Relaxed surfaces of NiZnAu (P4mm)

Miller indices refer to the conventional cell with roughly a = 2.8 Å, c = 10.3 Å. A slab's termination, or an adsorbate's site, needn't be the most stable one. Unless it was free, the lattice is the bulk crystal's, which may come from another functional.

A (001) slab (4 Au, 4 Ni and 4 Zn atoms), relaxed in r2SCAN+rVV10 with the first 6 atoms held:
12
Lattice="2.8009 0 0 0 2.8009 0 0 0 32.5958" pbc="T T F"
Ni 0 0 11.797
Zn 1.4 1.4 13.295
Au 0 0 15.189
Au 1.4 1.4 17.407
Ni 0 0 19.184
Zn 1.4 1.4 20.617
Au 1.4 1.4 7.155
Ni 0 0 8.906
Zn 1.4 1.4 10.329
Ni 0 0 22.088
Zn 1.4 1.4 23.602
Au 0 0 25.462
